Relaxed point defects in HfPb2S4 (Pbam)

Each is one defect in a periodic cell, named by the atoms that it adds and removes. Nearby atoms may have rearranged, and its site needn't be the most stable one. Unless it was free, the lattice is the bulk crystal's, which may come from another functional.

One S vacancy (Hf12Pb24S47), relaxed in r2SCAN+rVV10:
83
Lattice="7.3745 0 11.5378 0 0 23.0756 -14.7489 -12.0769 -11.5378" pbc="T T T"
S -13.145 -11.444 -9.63
S -13.131 -11.583 -5.766
Pb -10.303 -10.14 -5.777
Pb -10.225 -9.947 -1.953
S -13.147 -11.473 -1.931
S -5.326 -5.514 -1.893
Pb -6.285 -8.212 -1.711
Hf -7.408 -12.046 0
S -8.291 -9.697 0
Hf -3.65 -5.868 0
S -2.794 -3.626 0
Pb -6.285 -8.212 1.711
S -13.147 -11.473 1.931
S -5.326 -5.514 1.893
Pb -10.225 -9.947 1.953
Hf -7.392 -12.068 3.842
S -2.818 -3.673 3.753
S 0.871 -2.39 3.77
S -8.252 -9.711 3.888
S -4.541 -8.43 3.862
Hf -3.692 -6.04 3.862
Pb -6.664 -8.064 5.692
S -13.131 -11.583 5.766
Pb -10.303 -10.14 5.777
S -2.045 -6.548 5.756
S -5.302 -5.387 5.751
Pb -0.89 -3.842 5.76
S -8.263 -9.7 7.649
S -4.562 -8.412 7.601
Hf -3.694 -6.054 7.704
S -2.83 -3.656 7.753
S 0.826 -2.4 7.76
S -13.145 -11.444 9.63
Pb -6.517 -8.144 9.573
S -2.085 -6.689 9.607
S -5.325 -5.48 9.613
Pb -0.779 -4.057 9.631
Pb 2.864 -2.002 9.623
S 5.724 -0.566 9.609
Pb -10.209 -9.748 9.678
Hf -7.423 -12.066 11.538
S -8.127 -9.641 11.538
S -4.568 -8.437 11.538
Hf -3.658 -6.079 11.538
S -2.818 -3.686 11.538
S 0.836 -2.366 11.538
Pb -10.209 -9.748 13.397
Pb -0.779 -4.057 13.444
Pb -6.517 -8.144 13.503
S -2.085 -6.689 13.468
S -5.325 -5.48 13.463
Pb 2.864 -2.002 13.452
S 5.724 -0.566 13.467
S -2.83 -3.656 15.323
S 0.826 -2.4 15.316
S -8.263 -9.7 15.426
Hf -3.694 -6.054 15.372
S -4.562 -8.412 15.475
S -2.045 -6.548 17.32
S -5.302 -5.387 17.324
Pb -0.89 -3.842 17.316
Pb 2.809 -2.255 17.288
S 5.751 -0.681 17.303
Pb -6.664 -8.064 17.384
Hf -7.392 -12.068 19.234
S -8.252 -9.711 19.188
S -4.541 -8.43 19.214
Hf -3.692 -6.04 19.214
Hf 7.357 -0.005 19.235
S -2.818 -3.673 19.322
S 0.871 -2.39 19.306
S -2.141 -6.736 21.215
Pb -0.661 -3.986 21.157
Pb 2.954 -1.996 21.174
S 5.688 -0.471 21.162
S 0.859 -2.368 23.076
S -2.141 -6.736 24.936
Pb -0.661 -3.986 24.994
Pb 2.954 -1.996 24.977
S 5.688 -0.471 24.989
Hf 7.357 -0.005 26.917
S 5.751 -0.681 28.849
Pb 2.809 -2.255 28.863
